Relaxed structures: Fm-3m SrF2(110) on Fm-3m Na2Te(110)

3 cells of SrF2(110) on 2 of Na2Te(110), with [1-1-2] along [001]; the film is strained by +2.1% and +2.1% in the plane and −1.8% along its normal. The learned potential PET-MAD placed the film on the substrate, for up to three pairs of terminations. DFT then relaxed up to 6 Å on each side of the interface, with the rest of the substrate held and the rest of the film rigid, and the same atoms of each slab alone.

The interface (54 F, 32 Na, 27 Sr and 16 Te atoms), relaxed in r2SCAN+rVV10:
129
Lattice="0 7.2235 0 -10.2155 0 0 0 0 50.4" pbc="T T F"
Na -10.206 1.986 6.913
Na -5.098 1.986 6.913
Te -7.651 3.611 6.851
Te -2.543 3.611 6.851
Na -10.206 5.235 6.918
Na -5.099 5.235 6.918
Te -5.109 0.002 9.291
Te -0.001 0.002 9.291
Na -7.66 1.823 9.358
Na -2.553 1.823 9.358
Na -7.663 5.4 9.355
Na -2.555 5.4 9.355
Na -5.108 1.806 11.899
Na 0 1.806 11.899
Te -7.662 3.612 11.899
Te -2.554 3.612 11.899
Na -5.108 5.418 11.899
Na 0 5.418 11.899
Te -5.108 0 14.453
Te 0 0 14.453
Na -7.662 1.806 14.453
Na -2.554 1.806 14.453
Na -7.662 5.418 14.453
Na -2.554 5.418 14.453
Na -5.108 1.806 17.007
Na 0 1.806 17.007
Te -7.662 3.612 17.007
Te -2.554 3.612 17.007
Na -5.108 5.418 17.007
Na 0 5.418 17.007
Te -5.108 0 19.561
Te 0 0 19.561
Na -7.662 1.806 19.561
Na -2.554 1.806 19.561
Na -7.662 5.418 19.561
Na -2.554 5.418 19.561
Na -0.081 5.346 22.033
Na -10.14 1.865 22.076
Te -2.549 3.573 22.059
Na -4.948 5.391 22.112
Na -5.134 1.772 22.24
Te -7.607 3.625 22.161
Na -7.585 6.188 23.675
Te -10.209 0.019 24.485
Na -2.436 1.778 24.528
Na -2.484 5.226 24.791
Te -5.029 7.189 24.907
Na -7.49 1.637 25.725
F -2.454 3.406 25.971
F -6.522 2.87 27.36
Sr -3.987 2.717 27.549
F -8.016 0.37 27.582
Sr -7.06 5.295 27.614
Sr -0.228 0.1 27.666
F -9.533 5.12 27.717
F -2.516 0.775 27.918
F -4.713 4.966 27.909
F -2.703 3.823 29.44
F -9.746 1.625 29.463
Sr -7.152 1.629 29.52
Sr -3.684 6.439 29.483
F -4.693 1.562 29.58
F -7.911 3.992 29.612
Sr -0.24 3.993 29.629
F -6.289 6.49 29.589
F -1.157 6.267 29.659
F -7.997 0.42 31.537
F -2.827 0.426 31.54
Sr -3.68 2.801 31.515
F -4.498 5.2 31.508
Sr -0.299 0.4 31.57
F -6.222 2.838 31.569
F -1.121 2.778 31.595
F -9.604 5.232 31.574
Sr -7.058 5.227 31.563
F -9.622 1.626 33.551
Sr -7.081 1.608 33.551
F -4.54 1.593 33.551
F -7.945 4.001 33.551
F -2.812 4.033 33.551
Sr -0.27 4.016 33.551
F -6.217 6.441 33.551
Sr -3.676 6.424 33.551
F -1.135 6.409 33.551
F -7.945 0.389 35.555
F -2.812 0.422 35.555
Sr -0.27 0.405 35.555
F -6.217 2.829 35.555
Sr -3.676 2.812 35.555
F -1.135 2.797 35.555
F -9.622 5.237 35.555
Sr -7.081 5.22 35.555
F -4.54 5.205 35.555
F -9.622 1.626 37.559
Sr -7.081 1.608 37.559
F -4.54 1.593 37.559
F -7.945 4.001 37.559
F -2.812 4.033 37.559
Sr -0.27 4.016 37.559
F -6.217 6.441 37.559
Sr -3.676 6.424 37.559
F -1.135 6.409 37.559
Sr -0.271 0.405 39.538
Sr -3.676 2.813 39.538
Sr -7.082 5.221 39.538
F -7.941 0.393 39.576
F -2.814 0.419 39.577
F -6.219 2.827 39.577
F -1.131 2.801 39.576
F -9.624 5.235 39.577
F -4.536 5.209 39.576
F -9.619 1.629 41.54
F -4.541 1.589 41.542
F -7.947 3.997 41.542
F -2.808 4.037 41.54
F -6.214 6.445 41.54
F -1.136 6.405 41.542
Sr -7.081 1.608 41.642
Sr -0.271 4.016 41.642
Sr -3.676 6.424 41.642
Sr -0.269 0.404 43.405
Sr -3.674 2.811 43.405
Sr -7.08 5.219 43.405
F -8.002 0.302 43.535
F -2.75 0.505 43.54
F -1.192 2.71 43.535
F -6.155 2.913 43.54
F -4.597 5.118 43.535
F -9.561 5.321 43.54

The strained slab of Fm-3m SrF2(110) alone (54 F and 27 Sr atoms), relaxed in r2SCAN+rVV10:
81
Lattice="0 7.2235 0 -10.2155 0 0 0 0 30.24" pbc="T T F"
F -7.971 0.294 7.14
F -2.718 0.497 7.135
F -1.16 2.702 7.14
F -6.124 2.905 7.135
F -4.566 5.11 7.14
F -9.529 5.313 7.135
Sr -0.237 0.396 7.269
Sr -3.642 2.804 7.269
Sr -7.047 5.212 7.269
Sr -7.048 1.601 9.033
Sr -0.238 4.009 9.033
Sr -3.643 6.416 9.033
F -9.586 1.622 9.135
F -4.508 1.582 9.134
F -7.914 3.99 9.134
F -2.776 4.03 9.135
F -6.181 6.438 9.135
F -1.103 6.398 9.134
F -7.909 0.385 11.1
F -2.782 0.411 11.099
Sr -0.238 0.396 11.136
F -6.187 2.819 11.099
Sr -3.643 2.804 11.136
F -1.099 2.792 11.1
F -9.592 5.226 11.099
Sr -7.048 5.212 11.136
F -4.504 5.2 11.1
F -9.59 1.617 13.116
Sr -7.049 1.6 13.116
F -4.508 1.585 13.116
F -7.913 3.993 13.116
F -2.78 4.025 13.116
Sr -0.238 4.008 13.116
F -6.185 6.433 13.116
Sr -3.643 6.416 13.116
F -1.103 6.401 13.116
F -7.913 0.381 15.12
F -2.78 0.414 15.12
Sr -0.238 0.396 15.12
F -6.185 2.821 15.12
Sr -3.643 2.804 15.12
F -1.103 2.789 15.12
F -9.59 5.229 15.12
Sr -7.049 5.212 15.12
F -4.508 5.197 15.12
F -9.59 1.617 17.124
Sr -7.049 1.6 17.124
F -4.508 1.585 17.124
F -7.913 3.993 17.124
F -2.78 4.025 17.124
Sr -0.238 4.008 17.124
F -6.185 6.433 17.124
Sr -3.643 6.416 17.124
F -1.103 6.401 17.124
F -7.909 0.385 19.14
F -2.782 0.411 19.141
Sr -0.239 0.397 19.102
F -6.187 2.819 19.141
Sr -3.644 2.805 19.102
F -1.099 2.793 19.14
F -9.592 5.227 19.141
Sr -7.05 5.213 19.102
F -4.504 5.2 19.14
F -9.587 1.621 21.104
F -4.509 1.581 21.106
F -7.915 3.989 21.106
F -2.776 4.029 21.104
F -6.182 6.437 21.104
F -1.104 6.397 21.106
Sr -7.049 1.6 21.206
Sr -0.238 4.008 21.206
Sr -3.644 6.416 21.206
Sr -0.237 0.395 22.97
Sr -3.642 2.803 22.97
Sr -7.047 5.211 22.97
F -7.97 0.294 23.099
F -2.718 0.497 23.105
F -1.16 2.702 23.099
F -6.123 2.905 23.105
F -4.565 5.11 23.099
F -9.529 5.313 23.105
